Relaxed point defects in ZnS (F-43m)

Each is one defect in a periodic cell, named by the atoms that it adds and removes. Nearby atoms may have rearranged, and its site needn't be the most stable one. Unless it was free, the lattice is the bulk crystal's, which may come from another functional.

P in place of one S atom (PS26Zn27, charge +3, atomic moments summing to 1.3 μB), loosely relaxed in r2SCAN+rVV10:
54
Lattice="-8.0528 0 8.0528 0 8.0528 8.0528 -8.0528 8.0528 0" pbc="T T T"
Zn -2.903 5.59 2.905
Zn -5.167 7.855 2.941
Zn -8.068 10.756 3.27
S -3.982 3.961 3.991
S -6.775 6.737 4.022
S -9.461 9.3 4.181
Zn -5.314 5.39 5.261
Zn -10.732 5.36 5.38
Zn -8.05 8.01 5.504
Zn -10.765 10.741 5.468
Zn -5.327 10.74 5.503
Zn -8.063 13.45 5.47
S -6.676 4.057 6.539
S -4.023 6.712 6.664
S -9.417 6.651 6.8
S -12.129 9.386 6.784
S -6.7 9.388 6.761
S -9.399 12.08 6.756
Zn -5.319 2.851 7.947
Zn -7.885 5.412 7.943
Zn -0.175 7.998 7.947
Zn -2.736 10.561 7.942
Zn -2.706 5.388 8.029
Zn -5.348 8.028 8.05
Zn -10.698 8.096 8.072
Zn -8.049 10.733 8.075
Zn -5.416 13.386 8.073
P -7.347 1.973 9.04
S -8.82 3.445 9.153
S -12.101 6.734 9.375
S -6.689 6.685 9.405
S -9.39 9.405 9.418
S -4.004 9.367 9.407
S -12.098 12.104 9.413
S -6.72 12.072 9.42
S -9.424 14.778 9.415
Zn -8.024 8.065 10.687
Zn -5.381 10.705 10.69
Zn -10.722 10.758 10.703
Zn -8.073 13.406 10.704
Zn -13.397 13.458 10.763
Zn -10.774 16.077 10.766
S -9.329 6.67 12.046
S -6.691 9.372 12.051
S -12.104 9.461 12.077
S -9.425 12.108 12.055
S -12.082 14.763 12.139
S -14.671 12.151 12.236
Zn -10.755 8.004 13.315
Zn -8.054 10.743 13.282
Zn -5.384 8.066 13.421
S -9.421 9.363 14.591
S -14.76 14.814 14.835
S -12.023 12.101 14.857

P in place of one S atom (PS26Zn27, charge +2, atomic moments summing to 0.7 μB), relaxed in r2SCAN+rVV10:
54
Lattice="-8.0528 0 8.0528 0 8.0528 8.0528 -8.0528 8.0528 0" pbc="T T T"
Zn -10.746 8.046 2.713
Zn -2.904 5.584 2.887
Zn -5.244 7.925 2.911
Zn -7.85 10.549 3.276
S -3.994 3.971 3.989
S -6.792 6.746 4.021
S -9.465 9.309 4.21
Zn -5.332 5.402 5.258
Zn -10.735 5.362 5.378
Zn -8.073 8 5.521
Zn -10.761 10.754 5.459
Zn -5.314 10.76 5.521
Zn -8.081 13.451 5.463
S -6.681 4.059 6.516
S -4.035 6.718 6.661
S -9.417 6.632 6.818
S -12.125 9.387 6.766
S -6.7 9.387 6.769
S -9.417 12.097 6.771
Zn -5.401 2.788 7.928
Zn -7.928 5.318 7.975
Zn -2.721 5.409 8.047
Zn -2.636 10.609 7.974
Zn -5.349 8.027 8.067
Zn -10.713 8.088 8.065
Zn -8.056 10.739 8.072
Zn -5.41 13.404 8.061
P -7.291 1.919 9.191
S -8.822 3.447 9.211
S -6.7 6.662 9.393
S -12.13 6.761 9.389
S -9.399 9.403 9.413
S -3.983 9.38 9.389
S -12.138 12.085 9.383
S -6.717 12.081 9.41
S -9.397 14.824 9.38
Zn -8.026 8.05 10.676
Zn -5.371 10.703 10.675
Zn -10.744 10.769 10.686
Zn -8.087 13.426 10.683
Zn -13.413 13.431 10.771
S -9.348 6.679 12.042
S -6.689 9.368 12.031
S -9.429 12.114 12.035
S -12.12 9.474 12.072
S -12.074 14.761 12.117
S -14.677 12.161 12.275
Zn -10.776 8.019 13.311
Zn -8.058 10.74 13.277
Zn -5.375 8.06 13.408
S -9.432 9.366 14.564
S -14.761 14.812 14.813
S -12.004 12.102 14.877
Zn -8.151 8.097 15.976

P in place of one S atom (PS63Zn64, charge -1), relaxed in r2SCAN+rVV10:
128
Lattice="-10.737 0 10.737 0 10.737 10.737 -10.737 10.737 0" pbc="T T T"
Zn -5.363 2.682 2.681
Zn -8.057 5.377 2.681
Zn -10.741 8.076 2.687
Zn -13.401 10.736 2.687
S -4.031 4.027 4.028
S -6.71 6.706 4.028
S -9.384 9.376 4.045
S -12.1 12.09 4.047
Zn -10.74 10.736 5.345
Zn -8.056 2.682 5.375
Zn -2.687 2.683 5.371
Zn -10.741 5.371 5.371
Zn -5.371 5.368 5.368
Zn -13.422 8.053 5.37
Zn -8.057 8.053 5.37
Zn -16.104 10.735 5.37
S -6.71 4.026 6.708
S -9.396 6.709 6.711
S -4.027 6.71 6.71
S -12.08 9.393 6.713
S -6.71 9.394 6.716
S -14.764 12.076 6.711
S -9.395 12.078 6.701
S -12.08 14.763 6.717
Zn -8.058 10.742 8.046
Zn -10.733 13.418 8.046
Zn -10.738 2.687 8.075
Zn -13.421 5.369 8.054
Zn -8.057 5.371 8.053
Zn -2.684 5.369 8.054
Zn -16.107 8.055 8.053
Zn -10.739 8.053 8.051
Zn -5.37 8.055 8.054
Zn -18.787 10.736 8.075
Zn -13.422 10.736 8.051
Zn -16.104 13.42 8.053
S -9.383 4.044 9.378
S -12.08 6.712 9.394
S -6.709 6.715 9.394
S -14.759 9.392 9.393
S -9.393 9.394 9.397
S -4.031 9.393 9.395
S -17.428 12.089 9.377
S -12.078 12.08 9.396
S -6.711 12.076 9.396
S -14.758 14.764 9.395
S -9.397 14.762 9.396
S -12.08 17.442 9.395
Zn -13.4 2.688 10.735
Zn -10.74 5.347 10.735
Zn -16.104 5.371 10.736
Zn -5.367 5.372 10.74
Zn -8.057 8.047 10.742
Zn -18.786 8.076 10.733
Zn -13.423 8.052 10.736
Zn -16.127 10.734 10.733
Zn -10.738 10.737 10.736
Zn -5.362 10.742 10.742
Zn -13.429 13.418 10.742
Zn -8.052 13.424 10.736
Zn -10.733 16.115 10.742
Zn -13.423 18.79 10.741
Zn -21.433 10.78 10.778
Zn -18.829 13.383 10.776
S -12.096 4.043 12.092
S -14.764 6.71 12.079
S -9.396 6.701 12.08
S -17.431 9.378 12.091
S -12.078 9.394 12.081
S -6.711 9.394 12.079
P -20.132 12.083 12.08
S -14.774 12.077 12.08
S -9.395 12.078 12.08
S -4.018 12.079 12.081
S -17.429 14.782 12.066
S -12.079 14.762 12.078
S -6.711 14.762 12.082
S -14.763 17.447 12.082
S -9.394 17.458 12.08
S -12.097 20.113 12.068
Zn -13.422 5.371 13.418
Zn -10.733 8.047 13.418
Zn -16.106 8.054 13.418
Zn -13.428 10.742 13.418
Zn -8.052 10.737 13.423
Zn -18.832 10.78 13.381
Zn -21.435 13.383 13.384
Zn -16.128 13.425 13.423
Zn -10.739 13.424 13.423
Zn -18.788 16.084 13.423
Zn -13.423 16.108 13.424
Zn -16.105 18.789 13.424
S -12.081 6.715 14.765
S -14.759 9.394 14.765
S -9.395 9.394 14.764
S -17.43 12.066 14.782
S -12.079 12.077 14.764
S -6.711 12.079 14.765
S -20.145 14.783 14.783
S -14.763 14.764 14.765
S -9.394 14.763 14.764
S -17.447 17.447 14.764
S -12.082 17.444 14.766
S -14.765 20.129 14.765
Zn -10.735 5.372 16.108
Zn -13.42 8.056 16.105
Zn -16.105 10.743 16.107
Zn -10.734 10.741 16.112
Zn -18.788 13.425 16.082
Zn -13.424 13.425 16.108
Zn -16.106 16.107 16.106
Zn -18.787 18.788 16.107
S -12.08 9.394 17.445
S -14.763 12.08 17.449
S -17.447 14.763 17.449
S -12.08 14.762 17.448
S -20.13 17.447 17.449
S -17.447 20.13 17.446
S -9.394 12.078 17.456
S -14.764 17.447 17.45
Zn -13.422 10.743 18.791
Zn -16.105 13.424 18.788
Zn -18.788 16.107 18.788
Zn -21.471 18.79 18.79
S -12.096 12.067 20.116
S -14.766 14.763 20.131
S -17.446 17.442 20.13
S -20.143 20.113 20.115

P in place of one S atom (PS63Zn64, charge +1, atomic moments summing to 1.4 μB), relaxed in r2SCAN+rVV10:
128
Lattice="-10.737 0 10.737 0 10.737 10.737 -10.737 10.737 0" pbc="T T T"
Zn -5.375 5.372 0.002
Zn -8.053 8.066 0.013
Zn -0.047 2.683 2.701
Zn -8.053 5.368 2.686
Zn -2.688 5.372 2.693
Zn -10.723 8.065 2.688
Zn -5.363 8.052 2.695
S -4.023 4.017 4.029
S -6.706 6.702 4.033
S -9.379 9.397 4.039
S -12.09 12.064 4.037
Zn -2.689 2.695 5.379
Zn -10.736 5.372 5.362
Zn -5.365 5.368 5.373
Zn -0.004 5.37 5.375
Zn -2.679 8.047 5.372
Zn -13.422 8.054 5.369
Zn -8.044 8.051 5.377
Zn -10.729 10.733 5.378
Zn -5.351 10.731 5.388
Zn -8.047 13.419 5.377
S -6.71 4.018 6.712
S -9.395 6.706 6.713
S -4.02 6.702 6.715
S -12.081 9.393 6.712
S -6.702 9.386 6.721
S -14.765 12.074 6.71
S -9.392 12.076 6.713
S -12.076 14.759 6.712
Zn -5.36 2.697 8.047
Zn -8.048 5.373 8.047
Zn -0.007 8.052 8.05
Zn -2.699 10.732 8.039
Zn -13.423 5.372 8.051
Zn -5.365 8.047 8.057
Zn -16.107 8.054 8.054
Zn -10.736 8.054 8.057
Zn -13.42 10.739 8.058
Zn -8.05 10.736 8.056
Zn -10.733 13.419 8.057
Zn -5.372 13.423 8.054
Zn -13.419 16.107 8.056
Zn -8.055 16.11 8.059
S -9.404 4.021 9.385
S -12.079 6.707 9.396
S -6.713 6.701 9.401
S -14.767 9.395 9.396
S -9.393 9.392 9.396
S -4.025 9.392 9.398
S -17.44 12.064 9.379
S -12.078 12.077 9.394
S -6.709 12.076 9.395
S -14.762 14.758 9.398
S -9.395 14.762 9.395
S -12.075 17.447 9.397
Zn -8.047 2.685 10.685
Zn -10.738 5.373 10.736
Zn -5.364 5.371 10.731
Zn -13.419 8.056 10.738
Zn -8.054 8.056 10.741
Zn -2.686 8.051 10.73
Zn -16.103 10.736 10.747
Zn -10.735 10.738 10.739
Zn -5.372 10.737 10.739
Zn -13.416 13.419 10.741
Zn -8.053 13.42 10.738
Zn -2.702 13.428 10.731
Zn -10.734 16.104 10.74
S -12.084 4.02 12.074
S -14.76 6.707 12.079
S -9.395 6.704 12.078
S -17.441 9.397 12.097
S -12.077 9.392 12.08
S -6.71 9.392 12.081
P -20.122 12.061 12.086
S -14.761 12.077 12.081
S -9.393 12.076 12.081
S -4.026 12.077 12.078
S -17.459 14.744 12.076
S -12.077 14.761 12.08
S -6.71 14.76 12.08
S -14.763 17.446 12.081
S -9.394 17.448 12.08
S -12.068 20.147 12.074
Zn -8.058 5.367 13.42
Zn -10.733 8.056 13.421
Zn -5.373 8.053 13.422
Zn -13.418 10.737 13.425
Zn -8.053 10.738 13.424
Zn -2.694 10.734 13.419
Zn -18.775 10.79 13.448
Zn -16.103 13.416 13.427
Zn -10.735 13.42 13.423
Zn -5.372 13.419 13.421
Zn -13.416 16.107 13.421
S -12.07 6.701 14.763
S -14.753 9.388 14.773
S -9.394 9.39 14.765
S -17.415 12.079 14.802
S -12.078 12.076 14.766
S -6.708 12.076 14.766
S -20.134 14.744 14.756
S -14.764 14.768 14.758
S -9.393 14.761 14.764
S -17.453 17.439 14.758
S -12.075 17.458 14.755
S -14.765 20.127 14.761
Zn -8.053 8.052 16.101
Zn -10.736 10.737 16.103
Zn -5.371 10.736 16.103
Zn -13.422 13.423 16.1
Zn -8.054 13.419 16.102
Zn -16.107 16.106 16.106
S -12.076 9.391 17.449
S -9.395 12.076 17.447
S -12.086 14.773 17.435
S -20.131 17.447 17.447
S -14.767 17.449 17.445
S -17.448 20.126 17.443
S -14.759 12.083 17.451
S -17.451 14.77 17.451
Zn -8.055 10.732 18.775
Zn -10.744 13.43 18.767
S -12.11 12.1 20.098
S -14.772 14.771 20.127
S -17.456 17.458 20.137
S -20.136 20.146 20.137
Zn -10.782 10.789 21.425

P in place of one S atom (PS63Zn64, atomic moments summing to 0.6 μB), loosely relaxed in r2SCAN+rVV10:
128
Lattice="-10.737 0 10.737 0 10.737 10.737 -10.737 10.737 0" pbc="T T T"
Zn -5.367 5.368 0.001
Zn -8.053 8.054 0.005
Zn -5.366 2.683 2.682
Zn -8.052 5.37 2.685
Zn -2.687 5.37 2.685
Zn -5.367 8.046 2.688
Zn -10.74 8.06 2.683
Zn -13.399 10.737 2.674
Zn -8.073 10.743 2.681
S -4.026 4.019 4.031
S -6.709 6.7 4.035
S -9.392 9.373 4.045
S -12.045 12.093 4.002
Zn -5.366 0 5.364
Zn -10.739 5.371 5.367
Zn -5.369 5.364 5.373
Zn -0.002 5.377 5.379
Zn -8.051 8.049 5.376
Zn -13.417 8.057 5.366
Zn -2.688 8.051 5.372
Zn -10.731 10.737 5.366
Zn -5.365 10.735 5.377
Zn -13.411 13.42 5.361
Zn -8.046 13.418 5.369
S -6.715 4.016 6.718
S -9.399 6.706 6.714
S -4.031 6.702 6.717
S -12.081 9.401 6.71
S -6.708 9.385 6.719
S -14.765 12.078 6.711
S -9.394 12.079 6.714
S -12.085 14.759 6.714
Zn -8.051 5.377 8.048
Zn -0.007 8.043 8.048
Zn -13.425 5.372 8.052
Zn -16.103 8.053 8.053
Zn -10.738 8.058 8.052
Zn -5.369 8.05 8.06
Zn -13.423 10.738 8.058
Zn -8.051 10.737 8.054
Zn -2.691 10.737 8.052
Zn -16.112 13.42 8.061
Zn -10.738 13.422 8.056
Zn -5.365 13.423 8.058
Zn -13.427 16.102 8.058
Zn -8.049 16.106 8.056
S -9.42 4.044 9.376
S -12.087 6.72 9.388
S -6.715 6.703 9.402
S -14.77 9.401 9.396
S -9.395 9.393 9.396
S -4.029 9.388 9.399
S -17.476 12.078 9.424
S -12.081 12.077 9.398
S -6.71 12.077 9.398
S -14.772 14.752 9.402
S -9.395 14.761 9.397
S -12.087 17.438 9.397
Zn -13.411 2.679 10.737
Zn -8.077 2.755 10.721
Zn -10.751 5.382 10.738
Zn -5.365 5.373 10.737
Zn -2.688 8.05 10.738
Zn -13.425 8.058 10.738
Zn -8.055 8.056 10.741
Zn -21.423 10.75 10.718
Zn -10.737 10.738 10.74
Zn -5.366 10.739 10.74
Zn -13.423 13.418 10.745
Zn -8.053 13.422 10.74
Zn -10.738 16.107 10.74
Zn -16.117 10.727 10.758
S -12.084 4.042 12.078
S -14.76 6.708 12.078
S -9.394 6.707 12.079
S -17.44 9.374 12.093
S -12.08 9.395 12.08
S -6.71 9.393 12.08
P -20.141 12.035 12.095
S -14.772 12.078 12.082
S -9.395 12.077 12.081
S -4.02 12.076 12.081
S -17.449 14.764 12.088
S -12.082 14.761 12.08
S -6.709 14.76 12.081
S -14.768 17.442 12.082
S -9.396 17.444 12.082
S -12.076 20.124 12.062
Zn -10.665 2.745 13.394
Zn -8.044 5.382 13.427
Zn -10.738 8.053 13.422
Zn -5.361 8.062 13.422
Zn -13.426 10.738 13.423
Zn -8.052 10.738 13.422
Zn -16.119 13.408 13.436
Zn -10.738 13.423 13.423
Zn -13.424 16.105 13.423
S -12.081 6.709 14.765
S -14.761 9.388 14.766
S -9.395 9.393 14.762
S -17.44 12.062 14.783
S -12.081 12.078 14.761
S -6.708 12.077 14.763
S -20.116 14.794 14.788
S -14.769 14.762 14.758
S -9.395 14.763 14.764
S -12.081 17.447 14.759
S -17.435 17.458 14.763
S -14.75 20.141 14.757
Zn -8.05 8.057 16.107
Zn -10.739 10.738 16.106
Zn -13.425 13.424 16.103
Zn -8.056 13.419 16.103
Zn -16.105 16.107 16.107
S -12.083 9.39 17.445
S -14.763 12.08 17.448
S -9.396 12.079 17.448
S -12.085 14.767 17.44
S -20.126 17.447 17.447
S -14.76 17.452 17.44
S -17.441 20.136 17.447
S -17.442 14.762 17.451
Zn -8.057 10.732 18.791
Zn -10.759 13.416 18.786
S -12.09 12.066 20.119
S -14.757 14.762 20.135
S -17.442 17.447 20.132
S -20.129 20.101 20.106
